Relaxed structures from a DFT study of these cases:
- the reaction SiMe2(NMe2)2 → SiMe2(NMe2)* + NMe2* (SiMe2(NMe2)2 = bis(dimethylamino)dimethylsilane) on a disordered RuO2 layer on Ru(0001), with 3.8 OH per nm² (a model of ruthenium's native oxide)
- the reaction O-H* + SiMe2(NMe2)2 → O-SiMe2(NMe2)* + HNMe2 (SiMe2(NMe2)2 = bis(dimethylamino)dimethylsilane) on a disordered RuO2 layer on Ru(0001), with 3.8 OH per nm² (a model of ruthenium's native oxide)
- the reaction SiMe2(NMe2)2 → SiC6H18N2(H)* (in which the surface's O-H bond parts, with what it took from the surface in brackets; SiMe2(NMe2)2 = bis(dimethylamino)dimethylsilane) on a disordered RuO2 layer on Ru(0001), with 3.8 OH per nm² (a model of ruthenium's native oxide)
- bis(dimethylamino)dimethylsilane adsorbed on a disordered RuO2 layer on Ru(0001), with 3.8 OH per nm² (a model of ruthenium's native oxide)

They can include metastable forms and reference structures, such as a clean host or a free molecule. Learned potentials proposed many of the starting structures, and made any amorphous part.

A slab (C6H24N2O35Ru91Si, net moment 2.8 μB), relaxed in r2SCAN+rVV10 with the first 25 atoms held:
159
Lattice="13.485 0 0 -6.7425 11.6784 0 0 0 30" pbc="T T F"
Ru 1.348 0.779 6
Ru 4.045 0.779 6
Ru 6.742 0.779 6
Ru 9.44 0.779 6
Ru 12.136 0.779 6
Ru 0 3.114 6
Ru 2.697 3.114 6
Ru 5.394 3.114 6
Ru 8.091 3.114 6
Ru 10.788 3.114 6
Ru -1.348 5.45 6
Ru 1.348 5.45 6
Ru 4.045 5.45 6
Ru 6.742 5.45 6
Ru 9.44 5.45 6
Ru -2.697 7.786 6
Ru 0 7.786 6
Ru 2.697 7.786 6
Ru 5.394 7.786 6
Ru 8.091 7.786 6
Ru -4.045 10.121 6
Ru -1.348 10.121 6
Ru 1.348 10.121 6
Ru 4.045 10.121 6
Ru 6.742 10.121 6
Ru 5.386 1.561 8.028
Ru 1.339 3.899 8.025
Ru 4.035 3.901 8.041
Ru 9.432 3.88 8.014
Ru -2.68 6.228 8.026
Ru -0.017 6.245 8.033
Ru -4.042 8.543 8.042
Ru 1.355 8.567 8.035
Ru 6.745 8.558 8.018
Ru -5.372 10.916 8.038
Ru -2.702 10.889 8.038
Ru 0.007 1.536 8.067
Ru 8.099 1.548 8.065
Ru 10.782 1.545 8.071
Ru 2.666 1.565 8.073
Ru -1.359 3.896 8.056
Ru 6.745 3.882 8.061
Ru 2.731 6.236 8.053
Ru 5.411 6.209 8.075
Ru 8.074 6.238 8.055
Ru -1.349 8.568 8.052
Ru 4.073 8.589 8.067
Ru -0.001 10.893 8.058
Ru 2.714 10.888 8.103
Ru 5.392 10.913 8.066
Ru 9.437 5.422 10.035
Ru 1.346 5.528 10.027
Ru 6.683 0.754 10.107
Ru 4.035 0.872 10.098
Ru 5.386 3.088 10.107
Ru 8.095 3.059 10.113
Ru 10.742 3.095 10.056
Ru -0.03 3.189 10.072
Ru 2.603 3.169 10.138
Ru 6.773 5.36 10.148
Ru -2.684 7.733 10.102
Ru 5.431 7.696 10.146
Ru -0.012 7.8 10.113
Ru 2.779 7.793 10.102
Ru 8.168 7.779 10.132
Ru 1.25 10.03 10.147
Ru -3.986 10.062 10.107
Ru 6.821 10.255 10.06
Ru 1.307 0.833 10.233
Ru 12.163 0.812 10.176
Ru 9.433 0.853 10.199
Ru -1.301 5.439 10.165
Ru 4.103 5.455 10.16
Ru -1.302 10.128 10.152
Ru 4.256 10.052 10.28
O 2.614 10.769 11.382
O -0.587 4.271 11.765
O -2.718 9.896 11.831
O 8.869 2.178 11.947
O 6.579 0.57 12.029
O 3.986 1.32 11.971
O 9.491 5.122 11.951
O 1.197 6.092 11.994
O 2.241 3.478 12.108
O 5.699 7.393 12.051
O 8.445 7.659 12.129
O 3.001 7.958 12.075
O 11.886 1.118 12.193
Ru 6.82 8.931 12.243
O 5.079 9.972 12.234
O 1.29 1.038 12.259
Ru 4.112 3.278 12.344
O 6.877 4.803 12.285
Ru -3.916 11.514 12.329
O 4.157 5.293 12.406
Ru 6.525 11.373 12.367
Ru 6.847 2.468 12.459
Ru -2.16 5.512 12.699
Ru -0.263 7.503 12.657
Ru -3.01 8.059 12.675
Ru 1.708 9.373 12.665
Ru -0.79 10.426 12.768
O -5.399 10.279 12.895
Ru 0.854 4.558 13.152
O 10.978 3.694 13.305
Ru 8.245 5.866 13.258
Ru 2.667 6.453 13.255
Ru 5.786 5.988 13.49
O 5.324 2.735 13.565
O -1.403 8.7 13.605
Ru 12.04 2.108 13.803
Ru 9.296 2.788 13.767
O -0.547 5.845 13.772
O -3.386 6.521 13.836
O 1.306 7.833 13.819
O 0.78 10.567 13.787
O -2.378 11.297 13.844
H 4.647 0.531 14.026
O 0.094 3.035 14.033
H 7.74 0.761 14.106
O 7.637 1.729 14.23
O 8.413 4.289 14.344
O 7.14 7.038 14.34
O 12.854 0.296 14.385
O 4.278 6.989 14.439
H -3.939 8.992 14.35
O 2.251 4.929 14.618
H 5.396 11.432 14.745
H 2.917 1.378 14.867
O 10.528 1.93 14.885
H 6.355 4.156 15.01
O 5.653 4.825 14.996
H 7.026 9.538 15.113
H 4.218 6.559 15.305
H 1.8 5.276 15.399
H 1.274 1.383 15.463
C -3.833 9 15.494
H -2.773 9.15 15.679
C 2.317 1.344 15.778
H -4.144 7.993 15.79
C 7.436 9.679 16.121
N -4.639 10.007 16.067
H -1.671 11.103 16.23
H 2.546 2.254 16.339
H 6.882 10.479 16.612
H 7.275 8.74 16.662
Si -4.061 11.506 16.79
C -2.244 11.298 17.138
H 4.878 0.543 17.582
H 0.681 1.681 17.738
H -2.045 10.486 17.84
N -4.936 11.67 18.272
H 13.222 0.384 18.488
C 0.708 0.904 18.499
H -4.064 9.926 19.05
H 7.663 10.004 19.236
C -4.897 10.601 19.248
H 0.802 1.388 19.479
H -4.777 11.002 20.261

A slab (C4H17NO35Ru91Si, net moment 1.9 μB), relaxed in r2SCAN+rVV10 with the first 25 atoms held:
149
Lattice="13.485 0 0 -6.7425 11.6784 0 0 0 30" pbc="T T F"
Ru 1.348 0.779 6
Ru 4.045 0.779 6
Ru 6.742 0.779 6
Ru 9.44 0.779 6
Ru 12.136 0.779 6
Ru 0 3.114 6
Ru 2.697 3.114 6
Ru 5.394 3.114 6
Ru 8.091 3.114 6
Ru 10.788 3.114 6
Ru -1.348 5.45 6
Ru 1.348 5.45 6
Ru 4.045 5.45 6
Ru 6.742 5.45 6
Ru 9.44 5.45 6
Ru -2.697 7.786 6
Ru 0 7.786 6
Ru 2.697 7.786 6
Ru 5.394 7.786 6
Ru 8.091 7.786 6
Ru -4.045 10.121 6
Ru -1.348 10.121 6
Ru 1.348 10.121 6
Ru 4.045 10.121 6
Ru 6.742 10.121 6
Ru 5.389 1.561 8.032
Ru 1.338 3.899 8.024
Ru 4.035 3.902 8.041
Ru 9.431 3.879 8.013
Ru -2.681 6.225 8.026
Ru -0.02 6.244 8.034
Ru -4.042 8.544 8.036
Ru 1.355 8.567 8.033
Ru 6.744 8.559 8.017
Ru -5.375 10.917 8.04
Ru -2.699 10.887 8.042
Ru 0.002 1.539 8.063
Ru 8.096 1.547 8.07
Ru 10.781 1.544 8.071
Ru 2.667 1.566 8.07
Ru -1.36 3.895 8.056
Ru 6.744 3.881 8.062
Ru 2.731 6.236 8.052
Ru 5.41 6.209 8.074
Ru 8.074 6.236 8.054
Ru -1.341 8.572 8.053
Ru 4.073 8.59 8.067
Ru 0 10.894 8.059
Ru 2.712 10.889 8.103
Ru 5.392 10.914 8.069
Ru 9.437 5.417 10.037
Ru 1.346 5.525 10.027
Ru 6.684 0.754 10.122
Ru 4.033 0.873 10.098
Ru 5.377 3.09 10.108
Ru 8.097 3.061 10.116
Ru 10.742 3.093 10.055
Ru -0.03 3.19 10.072
Ru 2.605 3.169 10.134
Ru 6.775 5.362 10.147
Ru -2.682 7.742 10.092
Ru 5.426 7.695 10.145
Ru -0.008 7.794 10.115
Ru 2.773 7.794 10.099
Ru 8.166 7.78 10.121
Ru 1.248 10.028 10.146
Ru -4.006 10.067 10.102
Ru 6.822 10.256 10.065
Ru 1.306 0.833 10.199
Ru 9.432 0.85 10.202
Ru 12.165 0.812 10.185
Ru -1.302 5.434 10.169
Ru 4.102 5.452 10.159
Ru -1.301 10.119 10.16
Ru 4.25 10.051 10.284
O 2.601 10.761 11.391
O -0.581 4.257 11.767
O -2.684 9.937 11.796
O 3.994 1.29 11.978
O 8.88 2.195 11.954
O 9.503 5.125 11.958
O 1.204 6.074 11.996
O 5.679 7.387 12.046
O 6.572 0.573 12.06
O 2.244 3.453 12.105
O 8.442 7.672 12.12
O 2.976 7.958 12.071
O 1.278 1.004 12.244
O 11.879 1.111 12.209
Ru 6.802 8.924 12.241
O 5.057 9.955 12.232
O 6.889 4.811 12.283
Ru -3.934 11.5 12.332
Ru 4.114 3.243 12.357
O 4.159 5.271 12.406
Ru 6.5 11.356 12.378
Ru 6.853 2.483 12.457
Ru -3.007 8.091 12.621
Ru -2.159 5.52 12.708
Ru -0.248 7.476 12.659
Ru 1.692 9.374 12.676
Ru -0.799 10.489 12.845
O -5.421 10.261 12.896
Ru 0.863 4.537 13.151
O 11.01 3.701 13.322
Ru 8.249 5.888 13.251
Ru 2.672 6.44 13.255
Ru 5.79 5.99 13.485
O 5.351 2.767 13.561
O -1.414 8.701 13.56
Ru 12.064 2.102 13.819
Ru 9.322 2.814 13.772
O -0.535 5.831 13.778
O -3.387 6.581 13.802
O 1.298 7.823 13.825
O 0.771 10.539 13.834
O -2.543 11.227 13.856
O 0.128 3.009 14.044
H 7.739 0.807 14.127
O 7.652 1.775 14.231
O 8.439 4.315 14.346
O 7.128 7.07 14.317
O 12.901 0.296 14.397
O 4.28 6.982 14.432
O 2.283 4.898 14.599
H 5.475 11.435 14.816
O 10.541 1.937 14.891
H 6.431 4.206 15.025
O 5.684 4.826 14.992
H 4.227 6.57 15.307
H 2.249 1.293 15.403
H 1.851 5.216 15.403
H -3.765 8.824 15.385
H -5.043 10.036 15.413
Si -2.858 11.154 15.502
H 3.862 1.954 15.663
C -4.066 9.778 15.828
C 3.19 1.14 15.943
H 0.034 9.282 16.046
H 5.986 1.164 16.341
H -1.627 8.743 16.316
N -1.373 10.831 16.301
H 0.558 11.664 16.275
C -0.892 9.496 16.596
C 6.307 0.185 16.693
H -4.19 9.612 16.901
H 2.973 1.221 17.011
H -0.681 9.394 17.669
H 6.411 0.222 17.786

A slab (C4H17NO35Ru91Si, net moment 2.3 μB), relaxed in r2SCAN+rVV10 with the first 25 atoms held:
149
Lattice="13.485 0 0 -6.7425 11.6784 0 0 0 30" pbc="T T F"
Ru 1.348 0.779 6
Ru 4.045 0.779 6
Ru 6.742 0.779 6
Ru 9.44 0.779 6
Ru 12.136 0.779 6
Ru 0 3.114 6
Ru 2.697 3.114 6
Ru 5.394 3.114 6
Ru 8.091 3.114 6
Ru 10.788 3.114 6
Ru -1.348 5.45 6
Ru 1.348 5.45 6
Ru 4.045 5.45 6
Ru 6.742 5.45 6
Ru 9.44 5.45 6
Ru -2.697 7.786 6
Ru 0 7.786 6
Ru 2.697 7.786 6
Ru 5.394 7.786 6
Ru 8.091 7.786 6
Ru -4.045 10.121 6
Ru -1.348 10.121 6
Ru 1.348 10.121 6
Ru 4.045 10.121 6
Ru 6.742 10.121 6
Ru 5.388 1.561 8.032
Ru 1.337 3.899 8.025
Ru 4.036 3.902 8.041
Ru 9.431 3.879 8.013
Ru -2.68 6.225 8.024
Ru -0.019 6.244 8.034
Ru -4.043 8.544 8.034
Ru 1.354 8.567 8.034
Ru 6.743 8.559 8.017
Ru -5.375 10.917 8.039
Ru -2.699 10.887 8.041
Ru 0.002 1.54 8.065
Ru 8.096 1.547 8.069
Ru 10.781 1.544 8.071
Ru 2.667 1.566 8.07
Ru -1.36 3.896 8.057
Ru 6.744 3.881 8.062
Ru 2.73 6.236 8.052
Ru 5.41 6.209 8.074
Ru 8.074 6.236 8.054
Ru -1.341 8.572 8.051
Ru 4.073 8.59 8.066
Ru 0 10.894 8.06
Ru 2.712 10.889 8.103
Ru 5.392 10.914 8.069
Ru 9.44 5.419 10.036
Ru 1.346 5.526 10.028
Ru 6.684 0.754 10.122
Ru 4.033 0.872 10.1
Ru 5.38 3.089 10.109
Ru 8.094 3.059 10.114
Ru 10.741 3.093 10.056
Ru -0.031 3.19 10.075
Ru 2.605 3.169 10.135
Ru 6.776 5.362 10.147
Ru -2.686 7.743 10.084
Ru 5.427 7.694 10.144
Ru -0.011 7.794 10.115
Ru 2.774 7.793 10.098
Ru 8.168 7.78 10.122
Ru 1.248 10.027 10.147
Ru -4.005 10.07 10.098
Ru 6.822 10.256 10.064
Ru 1.306 0.832 10.202
Ru 12.165 0.811 10.185
Ru 9.433 0.85 10.202
Ru -1.304 5.439 10.17
Ru 4.102 5.452 10.159
Ru -1.302 10.118 10.162
Ru 4.252 10.05 10.284
O 2.603 10.76 11.391
O -0.583 4.265 11.771
O -2.684 9.919 11.796
O 3.996 1.291 11.979
O 8.884 2.193 11.953
O 9.515 5.126 11.956
O 1.202 6.077 11.998
O 5.688 7.385 12.044
O 6.575 0.572 12.059
O 2.245 3.455 12.105
O 8.46 7.671 12.119
O 2.978 7.958 12.071
O 1.285 1.004 12.245
O 11.883 1.11 12.21
Ru 6.812 8.921 12.24
O 5.065 9.951 12.232
O 6.894 4.81 12.281
Ru -3.93 11.495 12.329
Ru 4.115 3.244 12.356
O 4.163 5.272 12.405
Ru 6.505 11.355 12.377
Ru 6.856 2.481 12.456
Ru -2.982 8.07 12.618
Ru -2.147 5.518 12.714
Ru -0.252 7.474 12.666
Ru 1.693 9.374 12.677
Ru -0.799 10.487 12.847
O -5.414 10.261 12.896
Ru 0.867 4.538 13.154
Ru 8.257 5.886 13.249
O 11.012 3.695 13.321
Ru 2.675 6.44 13.254
Ru 5.796 5.989 13.482
O 5.354 2.767 13.559
O -1.406 8.706 13.575
Ru 12.068 2.099 13.82
Ru 9.323 2.81 13.772
O -0.529 5.827 13.79
O -3.383 6.572 13.81
O 1.301 7.824 13.826
O 0.772 10.541 13.834
O -2.539 11.227 13.853
O 0.131 3.007 14.044
H 7.741 0.802 14.126
O 7.654 1.771 14.23
O 8.443 4.311 14.345
O 7.135 7.069 14.313
O 12.904 0.292 14.397
O 4.284 6.981 14.428
O 2.291 4.895 14.597
H 5.478 11.43 14.814
O 10.544 1.932 14.889
H 6.44 4.208 15.025
O 5.691 4.825 14.99
H 4.232 6.571 15.304
H 2.256 1.307 15.376
H 1.862 5.209 15.404
H -3.779 8.834 15.378
H -5.05 10.052 15.419
Si -2.86 11.16 15.499
H 3.868 1.961 15.66
C -4.072 9.788 15.827
C 3.188 1.15 15.929
H 0.022 9.283 16.055
H 5.986 1.17 16.336
H -1.64 8.751 16.33
N -1.379 10.838 16.304
H 0.555 11.665 16.276
C -0.902 9.502 16.605
C 6.304 0.191 16.693
H -4.191 9.619 16.9
H 2.956 1.231 16.994
H -0.689 9.405 17.677
H 6.407 0.232 17.785

A slab (C6H24N2O35Ru91Si, net moment 1.6 μB), relaxed in r2SCAN+rVV10 with the first 25 atoms held:
159
Lattice="13.485 0 0 -6.7425 11.6784 0 0 0 30" pbc="T T F"
Ru 1.348 0.779 6
Ru 4.045 0.779 6
Ru 6.742 0.779 6
Ru 9.44 0.779 6
Ru 12.136 0.779 6
Ru 0 3.114 6
Ru 2.697 3.114 6
Ru 5.394 3.114 6
Ru 8.091 3.114 6
Ru 10.788 3.114 6
Ru -1.348 5.45 6
Ru 1.348 5.45 6
Ru 4.045 5.45 6
Ru 6.742 5.45 6
Ru 9.44 5.45 6
Ru -2.697 7.786 6
Ru 0 7.786 6
Ru 2.697 7.786 6
Ru 5.394 7.786 6
Ru 8.091 7.786 6
Ru -4.045 10.121 6
Ru -1.348 10.121 6
Ru 1.348 10.121 6
Ru 4.045 10.121 6
Ru 6.742 10.121 6
Ru 5.39 1.559 8.028
Ru 1.346 3.894 8.026
Ru 4.039 3.897 8.049
Ru 9.434 3.885 8.01
Ru -2.678 6.231 8.025
Ru -0.017 6.248 8.033
Ru -4.041 8.549 8.037
Ru 1.354 8.571 8.037
Ru 6.74 8.559 8.01
Ru -5.374 10.911 8.04
Ru 0.004 1.542 8.055
Ru 8.102 1.548 8.061
Ru 2.68 1.57 8.065
Ru 10.787 1.552 8.065
Ru -1.355 3.897 8.056
Ru 6.75 3.882 8.057
Ru 2.735 6.237 8.052
Ru 5.411 6.201 8.07
Ru 8.075 6.238 8.053
Ru -1.345 8.585 8.079
Ru 4.071 8.583 8.066
Ru -2.696 10.892 8.062
Ru -0.024 10.883 8.071
Ru 2.704 10.892 8.097
Ru 5.385 10.92 8.057
Ru 9.456 5.438 10.032
Ru 1.353 5.517 10.022
Ru 6.71 0.75 10.108
Ru 4.041 0.856 10.107
Ru 2.614 3.148 10.147
Ru 5.419 3.076 10.116
Ru 8.091 3.055 10.099
Ru 10.745 3.104 10.055
Ru -0.022 3.196 10.069
Ru 6.783 5.361 10.146
Ru 5.422 7.678 10.138
Ru -2.682 7.776 10.11
Ru 0 7.797 10.124
Ru 2.791 7.779 10.116
Ru 8.178 7.783 10.122
Ru -4.058 10.095 10.093
Ru 6.792 10.261 10.051
Ru 1.333 0.801 10.154
Ru 12.171 0.823 10.189
Ru 9.444 0.864 10.183
Ru -1.295 5.433 10.159
Ru 4.108 5.433 10.158
Ru 1.241 10.033 10.151
Ru 4.234 10.036 10.248
Ru -1.35 10.106 10.261
O 2.645 10.787 11.323
O -0.527 4.239 11.768
O 8.962 2.279 11.938
O 6.743 0.598 12.045
O 4.047 1.176 12.043
O 9.571 5.191 11.953
O 1.279 6.018 11.997
O 5.69 7.304 12.029
O 2.288 3.377 12.126
O 8.479 7.739 12.101
O 3.09 7.836 12.092
O -2.344 10.225 12.12
O 1.18 0.927 12.176
O 11.822 1.115 12.205
Ru 6.748 8.882 12.186
O 4.967 9.875 12.208
Ru 4.169 3.167 12.343
O 6.966 4.797 12.301
O 4.229 5.184 12.425
Ru 6.379 11.312 12.36
Ru -3.99 11.483 12.404
Ru 6.934 2.518 12.456
Ru -2.847 8.258 12.628
Ru 1.868 9.271 12.6
Ru -2.099 5.585 12.695
Ru -0.13 7.447 12.657
O -5.561 10.215 12.838
Ru -0.459 10.496 12.855
Ru 0.909 4.501 13.157
Ru 8.313 5.956 13.233
O 11.078 3.775 13.333
Ru 2.746 6.342 13.277
Ru 5.848 5.948 13.496
O 5.393 2.672 13.587
O -1.209 8.725 13.588
O -3.314 6.718 13.736
Ru 12.079 2.123 13.806
Ru 9.39 2.902 13.765
O -0.465 5.828 13.782
O 1.42 7.771 13.822
O 1.199 10.55 13.78
H 7.924 0.867 14.133
O 0.163 2.986 14.065
O 7.743 1.825 14.229
O 7.149 7.102 14.296
N -3.95 11.549 14.303
O 12.861 0.287 14.398
H 5.554 0.808 14.437
O 8.534 4.407 14.363
H 1.769 1.678 14.503
O 4.33 6.899 14.468
O 2.315 4.821 14.636
H -3.859 9.48 14.66
O -1.104 11.541 14.673
H 3.51 1.79 14.777
H 5.405 11.466 14.816
C 2.631 1.156 14.938
O 10.583 2.007 14.906
H 6.577 4.207 15.026
O 5.797 4.786 15.012
C -4.174 10.408 15.146
H 4.29 6.46 15.331
H 1.864 5.173 15.415
H -5.246 10.316 15.371
H -0.047 8.843 15.843
H 2.982 11.231 15.8
H 2.467 1.042 16.011
H 1.959 9.834 16.141
H -3.629 10.522 16.086
H -1.726 9.077 16.274
Si -0.514 11.237 16.27
C -0.712 9.413 16.494
C 2.244 10.819 16.502
N 7.835 0.016 16.614
H 9.036 1.744 16.661
H 5.017 1.631 16.955
H 7.354 2.011 17.108
C 8.182 1.308 17.186
C 5.123 0.613 17.34
H 4.121 0.189 17.419
H -0.481 9.155 17.531
H 2.735 10.708 17.478
H 8.454 1.207 18.246
H 5.534 0.68 18.349

A slab (C6H24N2O35Ru91Si, net moment 4.4 μB), relaxed in r2SCAN+rVV10 with the first 25 atoms held:
159
Lattice="13.485 0 0 -6.7425 11.6784 0 0 0 30" pbc="T T F"
Ru 1.348 0.779 6
Ru 4.045 0.779 6
Ru 6.742 0.779 6
Ru 9.439 0.779 6
Ru 12.136 0.779 6
Ru 0 3.114 6
Ru 2.697 3.114 6
Ru 5.394 3.114 6
Ru 8.091 3.114 6
Ru 10.788 3.114 6
Ru -1.349 5.45 6
Ru 1.348 5.45 6
Ru 4.045 5.45 6
Ru 6.742 5.45 6
Ru 9.439 5.45 6
Ru -2.697 7.786 6
Ru 0 7.786 6
Ru 2.697 7.786 6
Ru 5.394 7.786 6
Ru 8.091 7.786 6
Ru -4.046 10.121 6
Ru -1.349 10.121 6
Ru 1.348 10.121 6
Ru 4.045 10.121 6
Ru 6.742 10.121 6
Ru 5.386 1.559 8.029
Ru -1.349 3.904 8.043
Ru 1.335 3.904 8.022
Ru 4.033 3.905 8.037
Ru 9.43 3.887 8.013
Ru -2.685 6.224 8.032
Ru -0.024 6.246 8.042
Ru -4.042 8.548 8.043
Ru -1.347 8.571 8.048
Ru 1.353 8.57 8.038
Ru 6.746 8.557 8.022
Ru -5.375 10.919 8.034
Ru -2.704 10.894 8.038
Ru 0.012 1.54 8.077
Ru 10.798 1.54 8.05
Ru 2.668 1.564 8.071
Ru 8.095 1.551 8.065
Ru 6.746 3.886 8.056
Ru 2.727 6.238 8.054
Ru 5.409 6.213 8.08
Ru 8.077 6.236 8.063
Ru 4.076 8.591 8.068
Ru -0.003 10.892 8.06
Ru 2.71 10.87 8.082
Ru 5.393 10.917 8.06
Ru 10.715 3.06 10.047
Ru 1.341 5.531 10.033
Ru 6.683 0.759 10.107
Ru 4.035 0.885 10.112
Ru 5.42 3.079 10.1
Ru -0.042 3.196 10.074
Ru 2.594 3.177 10.116
Ru 9.438 5.426 10.061
Ru -2.691 7.743 10.089
Ru 5.438 7.712 10.149
Ru -0.018 7.802 10.114
Ru 2.775 7.799 10.098
Ru 8.167 7.783 10.135
Ru 1.25 10.039 10.146
Ru -3.99 10.073 10.106
Ru 6.822 10.254 10.052
Ru 9.455 0.835 10.155
Ru 12.184 0.843 10.196
Ru 8.121 3.052 10.155
Ru -1.311 5.447 10.193
Ru 6.773 5.364 10.151
Ru 4.101 5.462 10.166
Ru -1.302 10.136 10.159
Ru 1.319 0.834 10.255
Ru 4.247 10.07 10.28
O 2.6 10.783 11.385
O 9.476 2.359 11.613
O -0.651 4.286 11.78
O -2.751 9.889 11.825
O 6.524 0.694 12.04
O 3.976 1.365 11.988
O 9.5 5.1 11.996
O 1.188 6.103 12
O 12.017 1.233 12.142
O 2.238 3.525 12.089
O 5.691 7.442 12.058
O 8.459 7.67 12.143
O 2.98 8.01 12.067
O 5.099 10.027 12.221
O 1.321 1.088 12.277
Ru 4.118 3.321 12.344
O 6.826 4.849 12.308
Ru 6.837 8.967 12.251
Ru 6.534 11.445 12.339
Ru -3.913 11.54 12.34
Ru 6.665 2.619 12.438
O 4.153 5.337 12.405
Ru -2.991 8.042 12.631
Ru -0.275 7.502 12.673
Ru 1.668 9.412 12.663
Ru -2.157 5.5 12.76
Ru -0.834 10.494 12.763
O -5.406 10.32 12.922
Ru 0.845 4.537 13.137
Ru 2.672 6.503 13.244
Ru 8.233 5.888 13.278
Ru 9.17 2.925 13.545
Ru 5.771 6.058 13.51
O 10.966 3.758 13.606
O -1.423 8.74 13.57
O 5.235 2.85 13.698
O -0.525 5.855 13.806
O -3.404 6.572 13.846
O 1.293 7.871 13.82
O 0.744 10.631 13.758
O 0.138 3.041 13.911
O -2.45 11.308 13.87
H 7.753 0.868 13.951
Ru 12.02 2.099 14.027
H 4.545 0.535 14.112
O 7.591 1.827 14.089
O 10.204 1.52 14.218
O 12.731 0.214 14.345
O 7.146 7.102 14.337
O 4.264 7.057 14.449
O 8.394 4.341 14.478
O 2.262 4.946 14.589
H 5.244 11.325 14.589
H 1.512 1.096 14.988
O 5.649 4.923 15.04
H 6.399 4.308 15.088
H 4.203 6.618 15.311
H 1.816 5.322 15.359
H 1.932 2.599 15.803
H -1.851 4.521 15.786
H -5.935 10.666 15.832
C 1.595 1.573 15.963
H -0.124 4.217 16.011
N -1.352 2.493 16.146
H 6.095 9.743 16.212
H 10.054 2.796 16.418
C -1.12 3.948 16.356
H 2.367 1.053 16.539
H 10.589 1.119 16.636
C 6.874 10.391 16.637
C 10.848 2.159 16.812
Si 0.029 1.5 16.951
N 6.302 11.567 17.278
H -1.218 4.195 17.415
H 7.429 9.791 17.369
H 10.932 2.345 17.887
H 4.626 10.601 18.127
H 0.812 3.329 18.448
C 5.488 11.211 18.425
C 0.294 2.378 18.585
H 11.851 0.417 18.935
H 0.936 1.742 19.201
H -0.611 2.578 19.16
H 6.067 10.627 19.152
